Relaxed structures: Si0.28125Ge0.71875/Si0.46875Ge0.53125 on Si0.5Ge0.5(001)

Each layer is strained to the substrate's lattice, and an alloy is one quasirandom cell.

A superlattice of the two layers (Ge61Si35), relaxed in r2SCAN:
96
Lattice="7.8362 0 0 0 7.8362 0 0 0 33.4548" pbc="T T T"
Si 0.006 0.01 0.747
Ge 3.913 0.001 0.722
Si 3.927 3.915 0.679
Ge 7.828 3.907 0.706
Si 1.937 0.028 2.101
Ge 1.989 3.887 2.09
Ge 5.848 3.922 2.101
Si 5.899 7.833 2.08
Si 1.963 1.934 3.476
Ge 5.873 1.922 3.486
Ge 1.935 5.901 3.479
Ge 5.902 5.915 3.503
Ge 0.031 1.949 4.883
Ge 3.886 1.94 4.892
Si 0.009 5.886 4.891
Ge 3.91 5.894 4.899
Ge 0.005 3.948 6.279
Ge 3.913 3.921 6.307
Ge 0.033 7.805 6.316
Ge 3.885 7.831 6.346
Ge 1.949 3.934 7.733
Ge 5.887 3.931 7.727
Si 1.957 7.821 7.734
Ge 5.878 7.824 7.728
Ge 1.954 1.928 9.11
Ge 5.882 1.956 9.135
Ge 1.958 5.911 9.166
Ge 5.877 5.882 9.192
Ge 0.007 1.921 10.555
Ge 3.911 1.974 10.555
Si 0.01 5.915 10.559
Si 3.907 5.867 10.56
Ge 0.016 3.944 11.903
Si 3.902 3.948 11.912
Si 0.003 7.812 11.956
Ge 3.915 7.808 11.968
Si 1.928 0.01 13.326
Ge 1.98 3.909 13.337
Ge 5.856 3.934 13.284
Si 5.908 7.823 13.309
Si 1.955 1.927 14.686
Ge 5.881 1.941 14.678
Ge 1.929 5.913 14.742
Ge 5.909 5.898 14.723
Ge 3.892 1.943 16.082
Ge 0.026 1.957 16.095
Ge 3.926 5.894 16.128
Si 7.829 5.88 16.141
Ge 0.023 3.935 17.526
Ge 3.893 3.908 17.52
Ge 7.808 7.82 17.533
Ge 3.945 0.012 17.553
Si 5.877 0.028 18.948
Si 1.963 3.922 18.919
Ge 5.872 3.89 18.944
Ge 1.958 7.831 18.942
Si 5.86 1.932 20.323
Ge 1.977 1.994 20.321
Ge 1.984 5.84 20.34
Ge 5.853 5.907 20.329
Si 3.943 1.959 21.693
Ge 7.81 1.961 21.718
Si 3.922 5.875 21.738
Ge 7.833 5.874 21.755
Si 3.895 0.013 23.043
Si 3.952 3.904 23.046
Si 0.025 0.012 23.107
Si 7.804 3.905 23.11
Si 1.977 0.031 24.426
Ge 5.861 0.027 24.432
Ge 1.976 3.887 24.426
Si 5.861 3.89 24.432
Si 1.99 1.931 25.812
Si 5.847 1.988 25.813
Ge 5.845 5.844 25.814
Ge 1.99 5.908 25.814
Ge 0 1.959 27.164
Si 3.919 1.963 27.163
Si 3.922 5.874 27.213
Ge 7.832 5.878 27.219
Ge 3.956 0.013 28.555
Ge 7.798 0.016 28.632
Ge 0.028 3.903 28.629
Ge 3.889 3.906 28.573
Ge 1.985 0.007 29.981
Si 5.848 0.03 30.015
Si 1.974 3.909 30.003
Ge 5.862 3.887 30.017
Si 5.839 1.93 31.398
Ge 1.997 1.977 31.401
Ge 1.995 5.857 31.386
Ge 5.842 5.908 31.396
Ge 7.807 1.921 32.765
Si 3.946 1.974 32.793
Ge 0.005 5.913 32.793
Si 3.914 5.86 32.806
